Relaxed structures from a DFT study of a free-standing 0.78 nm thick (111) film of RuAl (Pm-3m); 9 atomic layers, both faces Al-terminated, with 6.5 H atoms/nm² adsorbed in an ordered layer on the top face

They can include metastable forms, forms that only their symmetry keeps from distorting, and reference structures, such as a clean host or a free molecule. Many lattices were held, and may come from another functional.

A film (5 Al, 1 H and 4 Ru atoms), relaxed in PBEsol:
10
Lattice="4.2186 0 0 2.1093 3.6534 0 0 0 21.9" pbc="T T F"
Al 2.125 1.224 7.625
Ru 4.235 2.441 8.313
Al 0.016 0.006 9.218
Ru 2.125 1.224 10.079
Al 4.234 2.441 10.898
Ru 0.015 0.006 11.759
Al 2.125 1.225 12.642
Ru 4.233 2.443 13.586
Al 0.015 0.008 14.274
H 4.17 2.425 15.241

A film (5 Al, 1 H and 4 Ru atoms), relaxed in PBEsol:
10
Lattice="4.2186 0 0 2.1093 3.6534 0 0 0 21.9" pbc="T T F"
Al 2.125 1.224 7.61
Ru 4.234 2.442 8.31
Al 0.016 0.006 9.219
Ru 2.125 1.224 10.074
Al 4.234 2.442 10.895
Ru 0.016 0.007 11.777
Al 2.127 1.225 12.599
Ru 4.235 2.443 13.444
Al 0.019 0.009 14.258
H 6.27 3.64 15.875

A film (5 Al, 1 H and 4 Ru atoms), relaxed in PBEsol:
10
Lattice="4.2186 0 0 2.1093 3.6534 0 0 0 21.9" pbc="T T F"
Al 2.032 1.264 7.648
Ru 4.141 2.481 8.339
Al 4.137 0.047 9.238
Ru 2.023 1.266 10.102
Al 4.129 2.484 10.926
Ru 4.128 0.047 11.78
Al 2.029 1.258 12.661
Ru 4.142 2.472 13.587
Al 4.149 0.031 14.29
H 3.631 2.702 15.172

A film (5 Al, 1 H and 4 Ru atoms), relaxed in r2SCAN:
10
Lattice="4.2186 0 0 2.1093 3.6534 0 0 0 21.9" pbc="T T F"
Al 2.206 1.192 7.582
Ru 4.315 2.411 8.219
Al 2.206 3.626 9.188
Ru 2.206 1.189 10.019
Al 4.315 2.405 10.851
Ru 2.206 3.621 11.728
Al 2.206 1.193 12.575
Ru 4.315 2.41 13.555
Al 2.206 3.643 14.232
H 4.315 1.799 15.125
